Relaxed point defects in NaYW2O8 (C2/m)

Each is one defect in a periodic cell, named by the atoms that it adds and removes. Nearby atoms may have rearranged, and its site needn't be the most stable one. Unless it was free, the lattice is the bulk crystal's, which may come from another functional.

Y in place of one O atom (Na8O63W16Y9, charge +5), loosely relaxed in r2SCAN:
96
Lattice="0 -10.6551 0 1.2254 0 11.5565 -9.2939 -5.3276 5.7601" pbc="T T T"
O -1.234 -10.633 0.793
O -1.18 -5.337 2.043
O -0.927 -8.163 2.13
O -1.1 -2.476 2.097
Y -4.168 -11.739 2.757
Na -0.159 -10.3 2.919
W -2.022 -3.719 2.943
W -2.041 -7.094 3.011
O -3.344 -2.777 3.812
O -2.958 -5.417 3.937
O -3.07 -8.194 3.978
O -5.868 -9.311 4.234
O -5.813 -11.995 4.306
O -0.863 -6.644 4.426
O -0.978 -3.909 4.479
O -3.024 -10.98 4.78
O -0.629 -9.617 5.153
O -5.754 -6.668 5.192
O -5.736 -3.946 5.245
W -6.939 -10.673 5.58
W -2.059 -5.384 5.715
Y -9.232 -13.88 5.826
Y -4.515 -8.358 5.827
Y -9.259 -7.446 5.812
Y -4.339 -12.938 5.913
W -6.605 -5.311 5.987
W -1.842 -10.474 6.088
O -7.832 -9.276 6.198
O -7.821 -12.033 6.299
O -2.965 -6.728 6.426
O -2.961 -4.032 6.43
O -5.355 -10.623 6.493
O -0.457 -5.387 6.627
O -2.53 -12.104 7.039
O -2.764 -9.263 7.072
O -7.702 -6.67 7.245
O -7.666 -14.645 7.255
O -0.657 -10.698 7.63
O -0.407 -7.929 7.748
O -5.631 -5.331 7.718
O -0.309 -2.897 7.821
O -5.358 -13.109 7.891
O -5.42 -8.176 7.862
Na -8.285 -11.079 8.584
Na -3.504 -5.476 8.581
W -1.454 -1.836 8.632
W -6.462 -14.247 8.694
W -1.469 -8.92 8.733
W -6.573 -7.109 8.696
Na -4.632 -10.623 8.752
Na 0.341 -5.184 8.846
O -2.626 -7.803 9.448
O -7.618 -13.195 9.537
O -2.4 -10.664 9.491
O -2.598 -2.874 9.478
O -7.667 -8.195 9.554
O -7.407 -5.355 9.626
O -0.345 -9.299 10.124
O -5.365 -6.672 10.114
O -5.335 -4.041 10.13
O -0.367 -1.326 10.102
O -7.386 -10.728 10.799
O -2.517 -5.383 10.829
O -4.917 -12.069 11.002
O -4.982 -9.304 10.966
O -0.054 -6.728 11.124
O -0.082 -3.994 11.092
W -1.491 -10.696 11.314
W -6.496 -5.382 11.388
Y -3.744 -7.323 11.456
Y -3.708 -3.368 11.514
Y -8.57 -12.791 11.561
Y -8.493 -8.796 11.578
W -5.775 -10.694 11.71
W -0.957 -5.359 11.809
O -2.408 -9.308 11.944
O -7.336 -14.656 12.121
O -2.367 -12.061 12.133
O -7.409 -6.761 12.065
O -4.888 -5.345 12.321
O -6.912 -12.08 12.973
O -6.971 -9.484 13.019
O -2.032 -6.78 13.124
O -2.062 -4.074 13.064
O -4.788 -10.644 13.467
O -4.881 -7.789 13.505
O -4.545 -13.338 13.674
Na -3.055 -8.84 13.944
W -5.922 -8.879 14.444
Na -7.766 -5.451 14.38
W -5.95 -12.452 14.476
Na -3.88 -5.094 14.565
O -6.967 -13.611 15.291
O -6.68 -10.754 15.332
O -7.064 -7.84 15.286
O -6.981 -5.331 16.635

Y in place of one O atom (Na8O63W16Y9, charge -1), loosely relaxed in r2SCAN:
96
Lattice="0 -10.6551 0 1.2254 0 11.5565 -9.2939 -5.3276 5.7601" pbc="T T T"
O -1.187 -10.625 0.754
O -1.16 -5.359 1.972
O -0.922 -2.527 1.964
Y 0.174 -7.2 2.405
Na -4.1 -10.617 2.915
W -2.182 -3.49 2.854
Na -0.199 -0.441 2.978
W -2.618 -7.026 3.212
O -3.278 -2.33 3.602
O -3.335 -8.555 3.719
O -3.127 -5.068 3.712
O -0.986 -3.943 4.235
O -5.931 -11.95 4.301
O -5.974 -9.267 4.311
O -0.941 -6.683 4.299
O -3.163 -10.805 5.037
O -0.769 -9.283 5.268
O -5.853 -3.824 5.302
O -0.684 -1.392 5.265
O -5.634 -6.538 5.396
W -7.016 -10.624 5.531
W -2.173 -5.512 5.468
Y -4.268 -12.842 5.742
Y -4.366 -8.352 5.793
Y 0.618 -7.398 5.839
Y 0.542 -3.312 5.798
W -1.609 -10.689 5.962
O -3.045 -4.007 6.143
O -7.88 -9.208 6.215
W -6.628 -5.172 6.18
O -7.957 -11.966 6.296
O -5.492 -10.655 6.511
O -0.499 -5.352 6.454
O -2.958 -6.687 6.585
O -2.771 -9.365 7.197
O -8.084 -14.462 7.287
O -2.735 -12.044 7.251
O -7.691 -6.585 7.336
O -0.7 -10.693 7.743
O -5.393 -13.176 7.808
O -5.441 -8.234 7.846
O -0.408 -2.847 7.843
O -0.472 -7.82 7.853
O -5.5 -5.42 7.858
Na -8.564 -9.458 8.32
W -6.473 -14.365 8.541
Na -3.307 -5.287 8.508
Na -4.573 -10.825 8.632
W -1.619 -8.927 8.623
Na 0.401 -5.129 8.632
W -6.431 -7.074 8.748
W -1.583 -1.812 8.688
O -2.72 -7.898 9.54
O -2.671 -2.952 9.505
O -7.663 -13.223 9.6
O -2.5 -10.738 9.616
O -7.612 -8.071 9.638
O -7.397 -5.331 9.638
O -0.464 -9.422 10.056
O -0.422 -1.403 10.143
O -5.317 -6.677 10.176
O -5.366 -4.005 10.175
O -7.463 -10.634 10.662
O -2.468 -5.468 10.771
O -4.998 -12.014 10.982
O -5.017 -9.261 11.012
O 0.007 -4.195 10.972
W -1.567 -10.674 11.379
O -0.053 -6.979 11.37
W -6.475 -5.253 11.406
Y -3.723 -3.305 11.516
W -5.919 -10.646 11.649
Y -3.697 -7.382 11.591
W -0.932 -5.462 11.802
O -2.417 -12.053 12.094
O -2.422 -9.293 12.09
O -7.32 -6.684 12.085
O -7.402 -14.619 12.192
O -4.883 -5.272 12.363
O -6.989 -11.977 12.925
O -7.056 -9.357 12.939
O -1.961 -3.967 12.873
O -2.233 -6.585 13.085
O -4.969 -10.627 13.47
O -4.653 -13.448 13.564
O -4.808 -7.788 13.57
Na -7.855 -5.793 14.245
W -5.814 -12.38 14.363
W -5.898 -8.909 14.386
Na -4.163 -5.251 14.661
O -6.945 -13.515 15.134
O -7.088 -7.872 15.206
O -6.77 -10.677 15.336
O -6.924 -5.456 16.525
Y -7.995 -14.183 16.929
Y -8.006 -7.374 17.263

Y in place of one O atom (Na8O63W16Y9, charge -3), loosely relaxed in r2SCAN:
96
Lattice="0 -10.6551 0 1.2254 0 11.5565 -9.2939 -5.3276 5.7601" pbc="T T T"
Y -0.045 -2.181 0.058
O -1.37 -10.965 1.093
O -0.916 -5.665 1.821
O -1.258 -8.252 1.968
O -0.843 -2.919 2.022
Na -4.25 -9.795 2.64
W -2.166 -4.188 2.722
W -2.199 -6.936 2.886
Na 0.073 -9.361 3.163
Y -1.46 -1.34 3.339
O -3.117 -2.529 3.718
O -3.324 -8.13 3.808
O -3.223 -5.36 4.016
O -5.943 -9.265 4.248
O -5.894 -11.953 4.251
O -1.043 -6.672 4.406
O -0.987 -4.093 4.425
O -0.772 -9.218 5.15
O -5.699 -3.902 5.231
O -5.769 -6.636 5.269
O -0.644 -1.332 5.34
W -6.98 -10.623 5.522
Y -4.169 -12.749 5.648
Y -4.341 -8.436 5.735
W -2.097 -5.295 5.682
Y 0.601 -7.356 5.817
W -6.639 -5.233 5.95
Y 0.534 -3.239 5.86
O -7.857 -11.991 6.224
W -1.542 -10.427 6.191
O -7.837 -9.246 6.271
O -5.363 -10.611 6.407
O -3.019 -6.664 6.4
O -2.975 -3.926 6.406
O -0.543 -5.374 6.676
O -7.672 -14.549 7.212
O -2.903 -9.295 7.208
O -7.748 -6.594 7.228
O -2.708 -11.978 7.253
O -5.657 -5.265 7.725
O -5.335 -13.042 7.774
O -5.484 -8.094 7.792
O -0.549 -10.847 7.922
O -0.336 -7.894 7.875
O -0.435 -2.938 7.883
W -1.488 -9.089 8.547
W -6.407 -14.159 8.611
Na -4.485 -10.572 8.593
Na -8.414 -10.177 8.593
Na -3.477 -5.792 8.598
W -6.611 -7.043 8.67
W -1.577 -1.839 8.688
Na 0.269 -5.674 8.941
O -7.601 -13.171 9.513
O -7.727 -8.132 9.53
O -2.689 -7.966 9.452
O -2.732 -2.907 9.504
O -2.453 -10.743 9.597
O -7.479 -5.333 9.598
O -5.413 -6.65 10.103
O -5.386 -4.024 10.082
O -0.445 -1.446 10.221
O -0.409 -9.441 10.269
O -7.561 -10.654 10.773
O -2.668 -5.391 10.762
O -5.087 -9.298 10.942
O -5.129 -12.056 10.95
O -0.25 -6.709 10.971
O -0.112 -3.971 11.057
W -1.541 -10.718 11.398
Y -3.592 -7.419 11.381
W -6.532 -5.35 11.372
Y -3.752 -3.335 11.472
Y 1.064 -8.321 11.551
W -5.948 -10.664 11.679
W -1.052 -5.243 11.878
O -7.414 -14.6 12.024
O -2.565 -12.066 11.956
O -2.463 -9.343 12.078
O -7.376 -6.708 12.137
O -4.979 -5.314 12.327
O -7.06 -11.966 12.973
O -7.069 -9.309 12.956
O -2.237 -6.661 13.045
O -2.304 -3.962 12.969
O -5.009 -10.654 13.434
O -4.841 -13.547 13.537
O -4.786 -7.858 13.506
W -5.859 -12.4 14.399
W -5.956 -8.854 14.395
Na -3.995 -5.375 14.419
Na -7.821 -5.522 14.522
O -7.017 -13.393 15.304
O -6.768 -10.592 15.348
O -7.022 -7.726 15.264
O -6.995 -5.256 16.601

Y in place of one O atom (Na8O63W16Y9, charge +2, atomic moments summing to 0.9 μB), loosely relaxed in r2SCAN:
96
Lattice="0 -10.6551 0 1.2254 0 11.5565 -9.2939 -5.3276 5.7601" pbc="T T T"
O -1.151 -10.63 0.736
O -1.149 -5.284 2.008
O -0.95 -2.519 2.059
Y 0.079 -7.203 2.404
Na -4.083 -10.749 2.847
W -2.144 -3.558 2.891
Na -0.163 -0.391 2.937
W -2.723 -7.066 3.181
O -3.334 -8.621 3.708
O -3.301 -2.494 3.693
O -3.117 -5.213 3.86
O -5.969 -11.992 4.322
O -5.976 -9.331 4.317
O -1.097 -6.732 4.294
O -1.009 -4.001 4.373
O -3.185 -10.802 5.061
O -5.595 -6.724 5.156
O -0.682 -1.406 5.228
O -0.761 -9.311 5.263
O -5.78 -3.959 5.266
W -7.073 -10.657 5.534
W -2.089 -5.311 5.629
Y -4.356 -12.765 5.78
Y -4.337 -8.699 5.791
Y 0.574 -7.435 5.874
W -6.519 -5.452 5.914
W -1.585 -10.716 5.966
O -3 -6.771 6.118
O -7.916 -9.244 6.236
O -7.97 -12 6.33
O -3.035 -4.004 6.369
O -5.515 -10.675 6.519
O -0.533 -5.357 6.577
O -2.726 -12.07 7.248
O -2.76 -9.408 7.22
O -7.652 -6.606 7.19
O -8.11 -14.45 7.367
O -0.68 -10.709 7.724
O -5.66 -5.271 7.677
O -5.439 -13.158 7.778
O -5.408 -8.135 7.773
O -0.506 -7.83 7.84
O -0.383 -2.828 7.819
Na -8.439 -9.563 8.413
W -6.573 -14.22 8.626
W -1.613 -8.945 8.644
Na -4.584 -10.872 8.706
W -6.414 -6.998 8.682
Na -3.547 -5.078 8.716
Na 0.421 -4.94 8.705
W -1.574 -1.82 8.682
O -2.733 -7.912 9.528
O -2.642 -2.971 9.518
O -2.472 -10.761 9.616
O -7.596 -7.982 9.569
O -7.37 -5.274 9.607
O -7.715 -13.082 9.654
O -5.238 -6.567 10.045
O -0.443 -9.405 10.068
O -0.404 -1.401 10.134
O -5.375 -3.911 10.182
O -7.521 -10.548 10.708
O -2.42 -5.498 10.803
O -5.019 -11.957 10.975
O -5.083 -9.209 11.012
O 0.011 -4.156 10.968
W -1.539 -10.681 11.378
W -6.426 -5.209 11.381
Y -3.729 -7.414 11.537
O -0.003 -6.959 11.49
Y -3.725 -3.209 11.533
Y -8.615 -8.51 11.561
W -5.955 -10.609 11.667
W -0.898 -5.423 11.807
O -7.239 -6.681 12.028
O -2.361 -12.068 12.133
O -2.426 -9.31 12.059
O -7.387 -14.613 12.176
O -4.83 -5.25 12.315
O -7.013 -11.975 12.917
O -7.062 -9.333 12.983
O -2.002 -4.068 12.964
O -2.148 -6.736 13.084
O -4.996 -10.612 13.478
O -4.659 -13.411 13.563
O -4.792 -7.77 13.57
Na -7.835 -5.82 14.206
W -5.861 -12.378 14.363
W -5.858 -8.894 14.397
Na -4.072 -4.884 14.515
O -6.95 -13.557 15.123
O -7.052 -7.88 15.253
O -6.797 -10.71 15.361
O -6.871 -5.457 16.484
Y -7.971 -14.166 16.955
Y -8.063 -7.429 17.269

Y in place of one O atom (Na8O63W16Y9, charge +4, atomic moments summing to 0.9 μB), loosely relaxed in r2SCAN:
96
Lattice="0 -10.6551 0 1.2254 0 11.5565 -9.2939 -5.3276 5.7601" pbc="T T T"
O -1.183 -10.651 0.772
O -1.176 -5.337 2.039
O -0.912 -8.164 2.127
O -1.122 -2.473 2.093
Y -4.166 -11.741 2.741
Na -0.169 -10.307 2.926
W -2.035 -3.726 2.933
W -2.027 -7.097 3.009
O -3.391 -2.824 3.78
O -2.956 -5.429 3.936
O -3.048 -8.197 3.983
O -5.868 -9.308 4.243
O -5.823 -12.003 4.296
O -0.85 -6.626 4.421
O -0.987 -3.897 4.468
O -3.006 -11.057 4.671
O -0.613 -9.508 5.163
O -5.7 -6.698 5.235
O -5.717 -3.968 5.247
W -6.953 -10.672 5.575
W -2.054 -5.376 5.71
Y -9.244 -13.92 5.808
Y -9.285 -7.425 5.802
Y -4.333 -12.922 5.905
Y -4.446 -8.409 5.869
W -1.839 -10.47 5.98
W -6.581 -5.338 5.984
O -7.851 -9.288 6.208
O -7.822 -12.044 6.289
O -2.932 -6.733 6.437
O -2.961 -4.024 6.418
O -5.358 -10.627 6.476
O -0.454 -5.353 6.619
O -2.667 -12.017 7.126
O -7.664 -14.668 7.245
O -2.763 -9.326 7.198
O -7.695 -6.684 7.241
O -0.71 -10.625 7.707
O -5.626 -5.347 7.729
O -0.385 -7.85 7.792
O -0.357 -2.818 7.761
O -5.378 -13.128 7.869
O -5.423 -8.19 7.871
Na -8.28 -11.072 8.593
Na -3.498 -5.513 8.586
W -1.506 -1.77 8.607
W -6.472 -14.256 8.689
Na -4.555 -10.568 8.713
W -1.461 -8.915 8.689
W -6.57 -7.11 8.697
Na 0.336 -5.105 8.831
O -7.618 -13.197 9.536
O -2.646 -7.843 9.469
O -2.602 -2.858 9.478
O -2.432 -10.683 9.601
O -7.674 -8.183 9.561
O -7.406 -5.356 9.632
O -0.361 -9.321 10.132
O -5.36 -6.677 10.117
O -5.331 -4.041 10.122
O -0.373 -1.339 10.098
O -7.395 -10.715 10.793
O -2.506 -5.402 10.812
O -4.928 -12.069 11.006
O -4.982 -9.303 10.972
O -0.047 -6.749 11.139
O -0.072 -4.012 11.079
W -1.487 -10.692 11.319
Y -3.725 -7.351 11.448
W -6.474 -5.375 11.392
Y -3.685 -3.354 11.486
Y -8.586 -12.805 11.574
Y -8.513 -8.752 11.587
W -5.791 -10.693 11.703
W -0.952 -5.372 11.801
O -2.388 -9.318 12.014
O -7.316 -14.649 12.125
O -2.344 -12.077 12.148
O -7.38 -6.752 12.078
O -4.864 -5.34 12.312
O -6.917 -12.071 12.969
O -6.98 -9.474 13.016
O -2.061 -4.094 13.041
O -2.024 -6.786 13.128
O -4.802 -10.64 13.469
O -4.881 -7.785 13.512
O -4.558 -13.345 13.653
Na -3.065 -8.835 13.986
W -5.917 -8.885 14.445
Na -7.835 -5.453 14.377
W -5.949 -12.458 14.468
Na -3.873 -5.085 14.546
O -6.961 -13.622 15.285
O -6.689 -10.755 15.332
O -7.068 -7.864 15.294
O -6.941 -5.364 16.606

Y in place of one O atom (Na8O63W16Y9, charge -2, atomic moments summing to 1 μB), loosely relaxed in r2SCAN:
96
Lattice="0 -10.6551 0 1.2254 0 11.5565 -9.2939 -5.3276 5.7601" pbc="T T T"
Y -0.02 -2.125 0.038
O -1.341 -10.911 1.06
O -1.215 -8.327 1.981
O -1.117 -5.643 2.026
O -0.826 -2.798 2.032
W -2.177 -3.99 2.711
W -2.207 -7.176 2.921
Na 0.184 -9.386 3.154
Y -1.444 -1.202 3.341
O -3.123 -2.408 3.679
O -3.338 -8.265 3.798
O -3.099 -5.432 3.858
O -5.922 -11.945 4.254
O -5.963 -9.265 4.259
O -1.072 -6.781 4.397
O -0.991 -4.108 4.412
O -0.806 -9.286 5.078
O -5.671 -3.898 5.203
O -5.749 -6.636 5.251
O -0.661 -1.346 5.337
W -7.017 -10.613 5.527
Y -4.177 -12.71 5.645
W -2.1 -5.304 5.628
Y -4.4 -8.47 5.807
Y 0.615 -7.384 5.81
Y 0.522 -3.23 5.847
W -6.603 -5.224 5.938
O -7.889 -11.977 6.246
W -1.561 -10.437 6.2
O -7.858 -9.234 6.286
O -3.055 -6.673 6.318
O -3.01 -3.939 6.312
O -5.392 -10.606 6.415
O -0.576 -5.405 6.643
O -7.634 -14.535 7.193
O -2.912 -9.307 7.231
O -7.716 -6.582 7.219
O -2.703 -11.984 7.254
O -5.626 -5.253 7.711
O -5.297 -13.025 7.769
O -5.471 -8.098 7.806
O -0.563 -10.838 7.928
O -0.335 -7.888 7.86
O -0.446 -2.949 7.877
W -6.359 -14.154 8.597
Na -4.498 -10.606 8.622
Na -8.447 -10.221 8.599
W -1.486 -9.074 8.551
Na -3.456 -5.778 8.604
W -6.61 -7.047 8.676
W -1.567 -1.842 8.693
Na 0.25 -5.732 8.964
O -7.569 -13.177 9.499
O -7.72 -8.147 9.52
O -2.663 -7.938 9.464
O -2.725 -2.903 9.513
O -2.458 -10.729 9.616
O -7.456 -5.35 9.588
O -5.401 -6.657 10.106
O -5.365 -4.033 10.073
O -0.445 -1.432 10.218
O -0.407 -9.419 10.254
O -7.577 -10.659 10.764
O -2.647 -5.39 10.815
O -5.138 -12.047 10.951
O -5.086 -9.295 10.954
O -0.185 -6.674 11.09
O -0.098 -3.947 11.09
W -1.549 -10.697 11.396
Y -3.584 -7.412 11.401
W -6.518 -5.362 11.369
Y 1.12 -8.355 11.487
Y -3.764 -3.311 11.476
W -5.968 -10.657 11.673
W -1.049 -5.192 11.931
O -7.406 -14.603 12.003
O -2.554 -12.041 11.989
O -2.442 -9.321 12.119
O -7.384 -6.706 12.131
O -4.973 -5.33 12.331
O -7.075 -9.293 12.949
O -7.085 -11.953 12.969
O -2.377 -3.949 12.997
O -2.186 -6.663 13.122
O -5.041 -10.662 13.437
O -4.868 -13.532 13.523
O -4.771 -7.868 13.521
Na -3.104 -9.949 14.204
W -5.874 -12.386 14.389
W -5.97 -8.845 14.394
Na -3.962 -5.418 14.408
Na -7.804 -5.496 14.497
O -7.044 -13.385 15.284
O -7.024 -7.702 15.253
O -6.794 -10.575 15.356
O -6.969 -5.239 16.594

Y in place of one Na atom (Na7O64W16Y9, charge +2), loosely relaxed in r2SCAN:
96
Lattice="0 -10.6551 0 1.2254 0 11.5565 -9.2939 -5.3276 5.7601" pbc="T T T"
O -1.154 -10.654 0.794
O -1.254 -5.332 1.949
O -1.041 -8.34 2.147
O -1.047 -2.33 2.133
Na -4.192 -10.665 2.861
Y -0.149 -10.611 2.852
W -2.152 -7.117 2.894
W -2.152 -3.539 2.893
O -3.311 -8.125 3.756
O -3.061 -5.332 3.815
O -3.311 -2.527 3.753
O -5.948 -11.985 4.301
O -5.948 -9.325 4.3
O -1.004 -6.662 4.324
O -1.006 -3.996 4.324
O -3.15 -10.656 4.966
O -0.694 -9.344 5.033
O -0.699 -1.325 5.056
O -5.749 -6.713 5.31
O -5.749 -3.938 5.312
W -7.076 -10.654 5.559
W -2.159 -5.328 5.581
Y -4.353 -12.733 5.764
Y -4.357 -8.577 5.766
W -1.571 -10.657 5.913
W -6.608 -5.326 5.995
O -7.942 -12.035 6.282
O -7.94 -9.271 6.281
O -3.035 -6.702 6.293
O -3.035 -3.955 6.292
O -5.483 -10.654 6.503
O -0.568 -5.328 6.526
O -2.679 -11.995 7.159
O -2.677 -9.315 7.156
O -7.81 -14.691 7.327
O -7.809 -6.613 7.328
O -0.638 -10.654 7.645
O -5.412 -13.12 7.799
O -5.415 -8.179 7.796
O -0.427 -7.803 7.785
O -5.679 -5.322 7.766
O -0.427 -2.851 7.787
Na -8.436 -10.654 8.62
W -1.549 -8.877 8.632
Na -3.481 -5.335 8.616
W -1.549 -1.778 8.633
W -6.486 -14.194 8.685
Na -4.564 -10.653 8.674
W -6.499 -7.115 8.685
Na 0.412 -5.329 8.671
O -7.629 -13.136 9.527
O -7.627 -8.185 9.528
O -2.676 -7.811 9.483
O -2.674 -2.845 9.486
O -2.439 -10.654 9.566
O -7.483 -5.328 9.647
O -0.382 -9.327 10.078
O -5.383 -6.647 10.118
O -5.378 -4.005 10.119
O -0.382 -1.326 10.079
O -7.512 -10.658 10.781
O -2.567 -5.328 10.812
O -5.044 -12.035 11.003
O -5.046 -9.277 11.001
O -0.097 -6.703 11.024
O -0.099 -3.95 11.028
W -1.519 -10.654 11.319
W -6.487 -5.33 11.424
Y -8.671 -12.698 11.542
Y -8.675 -8.615 11.543
Y -3.713 -7.416 11.546
Y -3.71 -3.241 11.548
W -5.914 -10.656 11.716
W -0.971 -5.328 11.742
O -2.38 -12.025 12.039
O -2.384 -9.286 12.039
O -7.375 -14.608 12.098
O -7.376 -6.704 12.101
O -4.903 -5.331 12.338
O -7.05 -11.985 12.98
O -7.05 -9.326 12.98
O -2.057 -6.688 12.99
O -2.063 -3.979 12.993
O -4.997 -10.656 13.474
O -4.757 -13.496 13.563
O -4.759 -7.814 13.563
W -5.886 -12.427 14.414
W -5.888 -8.882 14.415
Na -7.865 -5.333 14.431
Na -3.943 -5.332 14.476
O -7 -13.512 15.272
O -7.001 -7.799 15.275
O -6.783 -10.655 15.366
O -6.956 -5.325 16.605
Y -8.061 -13.841 17.263
Y -8.064 -7.463 17.273

Y in place of one Na atom (Na7O64W16Y9, charge +1, atomic moments summing to 0.9 μB), loosely relaxed in r2SCAN:
96
Lattice="0 -10.6551 0 1.2254 0 11.5565 -9.2939 -5.3276 5.7601" pbc="T T T"
O -1.154 -10.653 0.871
O -1.265 -5.33 1.944
O -1.038 -8.257 2.105
O -1.04 -2.398 2.095
Na -4.213 -10.702 2.832
W -2.167 -7.1 2.886
W -2.164 -3.56 2.882
Y -0.172 -10.677 3.061
O -3.317 -8.131 3.741
O -3.327 -2.533 3.722
O -3.07 -5.323 3.8
O -5.963 -11.983 4.301
O -5.962 -9.329 4.302
O -1.024 -6.65 4.332
O -1.014 -4.001 4.317
O -0.61 -1.294 4.929
O -3.198 -10.685 4.952
O -0.596 -9.361 4.951
O -5.746 -6.719 5.311
O -5.744 -3.951 5.296
W -7.074 -10.657 5.563
W -2.151 -5.327 5.585
Y -4.351 -12.736 5.748
Y -4.348 -8.58 5.751
Y 0.571 -7.452 5.774
Y 0.569 -3.19 5.766
W -1.627 -10.644 5.895
W -6.61 -5.33 5.995
O -7.942 -12.04 6.281
O -7.949 -9.278 6.283
O -3.05 -6.69 6.286
O -3.038 -3.943 6.269
O -5.494 -10.652 6.517
O -0.584 -5.317 6.543
O -2.65 -9.271 7.128
O -2.706 -12.01 7.17
O -7.772 -14.702 7.326
O -7.769 -6.629 7.328
O -0.659 -10.664 7.665
O -5.39 -13.136 7.787
O -5.372 -8.186 7.801
O -0.386 -7.835 7.811
O -5.647 -5.335 7.759
O -0.408 -2.799 7.799
Na -8.458 -10.628 8.62
W -1.547 -8.906 8.637
Na -3.484 -5.32 8.605
W -1.566 -1.737 8.629
W -6.472 -14.201 8.68
Na -4.565 -10.683 8.708
W -6.46 -7.113 8.679
Na 0.414 -5.318 8.662
O -7.606 -13.139 9.521
O -7.597 -8.17 9.527
O -2.688 -7.847 9.488
O -2.684 -2.81 9.501
O -2.428 -10.65 9.591
O -7.42 -5.325 9.635
O -0.37 -9.335 10.116
O -5.351 -6.644 10.124
O -5.349 -4.004 10.116
O -0.396 -1.327 10.136
O -7.54 -10.651 10.766
O -2.559 -5.337 10.777
O -5.069 -12.027 11.005
O -5.068 -9.277 11.008
O -0.098 -6.716 11.038
O -0.091 -3.963 11.012
W -1.482 -10.658 11.363
W -6.442 -5.326 11.427
Y -3.7 -7.442 11.541
Y -3.706 -3.209 11.539
W -5.964 -10.652 11.707
W -0.98 -5.331 11.723
O -2.373 -9.277 12.044
O -7.332 -14.602 12.092
O -2.391 -12.011 12.075
O -7.34 -6.693 12.106
O -4.868 -5.321 12.348
O -7.073 -11.989 12.971
O -7.075 -9.315 12.972
O -2.077 -6.673 12.983
O -2.069 -3.986 12.965
O -5.028 -10.653 13.477
O -4.766 -13.479 13.562
O -4.767 -7.823 13.563
W -5.91 -12.421 14.409
W -5.905 -8.888 14.408
Na -7.905 -5.341 14.438
Na -3.963 -5.295 14.509
O -7.011 -13.507 15.281
O -7.014 -7.807 15.277
O -6.797 -10.655 15.364
O -6.955 -5.336 16.608
Y -8.068 -13.855 17.299
Y -8.068 -7.465 17.291

Y in place of one W atom (Na8O64W15Y9, charge -3), loosely relaxed in r2SCAN:
96
Lattice="0 -10.6551 0 1.2254 0 11.5565 -9.2939 -5.3276 5.7601" pbc="T T T"
Y -0.018 -8.55 0.051
O -0.775 -8.461 1.929
O -1.279 -5.228 1.856
O -1.059 -2.481 2.036
Na -4.118 -10.439 2.916
Na -0.223 -10.438 2.852
Y -2.17 -7.287 2.885
W -2.17 -3.588 2.884
O -3.286 -2.485 3.733
O -3.567 -8.46 3.839
O -3.063 -5.231 3.915
O -5.956 -11.994 4.321
O -6.059 -9.323 4.345
O -0.957 -3.961 4.31
O -0.913 -6.58 4.541
O -3.145 -10.791 5.037
O -0.727 -9.285 5.224
O -5.643 -3.973 5.219
O -5.684 -6.724 5.254
O -0.666 -1.386 5.307
W -7.093 -10.656 5.587
W -2.093 -5.363 5.594
Y -4.28 -12.778 5.742
Y -4.323 -8.55 5.718
Y 0.614 -7.377 5.805
Y 0.585 -3.284 5.797
W -6.541 -5.328 5.941
W -1.578 -10.666 5.96
O -7.951 -12.05 6.276
O -7.992 -9.3 6.307
O -2.935 -3.907 6.299
O -3.029 -6.649 6.409
O -5.511 -10.667 6.522
O -0.532 -5.231 6.643
O -7.575 -14.65 7.182
O -2.72 -11.961 7.241
O -2.702 -9.322 7.21
O -7.678 -6.668 7.207
O -0.645 -10.64 7.734
O -5.598 -5.36 7.718
O -5.336 -13.139 7.803
O -0.425 -7.805 7.825
O -0.415 -2.818 7.829
O -5.422 -8.231 7.869
Na -3.463 -5.297 8.532
W -6.477 -14.206 8.648
Na -4.549 -10.615 8.626
Na -8.612 -10.816 8.718
W -1.558 -8.884 8.663
W -6.531 -7.104 8.653
W -1.558 -1.757 8.663
Na 0.346 -5.294 8.796
O -7.587 -13.121 9.504
O -7.653 -8.141 9.546
O -2.691 -7.806 9.5
O -2.699 -2.819 9.497
O -2.471 -10.641 9.591
O -7.421 -5.301 9.596
O -0.414 -9.321 10.116
O -5.375 -6.646 10.101
O -5.339 -4.004 10.096
O -0.395 -1.304 10.083
O -2.583 -5.231 10.682
O -7.499 -10.645 10.782
O -0.085 -6.648 10.919
O -5.059 -12.031 10.999
O -5.046 -9.279 11.015
O -0.181 -3.906 11.028
W -1.537 -10.667 11.366
W -6.494 -5.33 11.353
Y -3.729 -7.377 11.52
Y -3.701 -3.283 11.528
Y 1.165 -2.122 11.582
W -5.915 -10.658 11.731
W -1.024 -5.363 11.731
O -2.45 -12.042 12.018
O -7.363 -14.606 12.067
O -2.389 -9.286 12.101
O -7.35 -6.704 12.085
O 0.03 -10.792 12.288
O -4.91 -5.318 12.302
O -2.2 -6.582 12.784
O -7.034 -11.975 12.982
O -7.07 -9.332 12.988
O -2.16 -3.963 13.016
O -4.756 -13.466 13.538
O -4.987 -10.628 13.487
O -4.824 -7.792 13.58
W -5.879 -12.43 14.432
W -5.932 -8.879 14.437
Na -3.796 -5.482 14.365
Na -7.861 -5.289 14.46
O -6.987 -13.559 15.215
O -7.074 -7.813 15.282
O -6.811 -10.688 15.365
O -6.899 -5.34 16.563
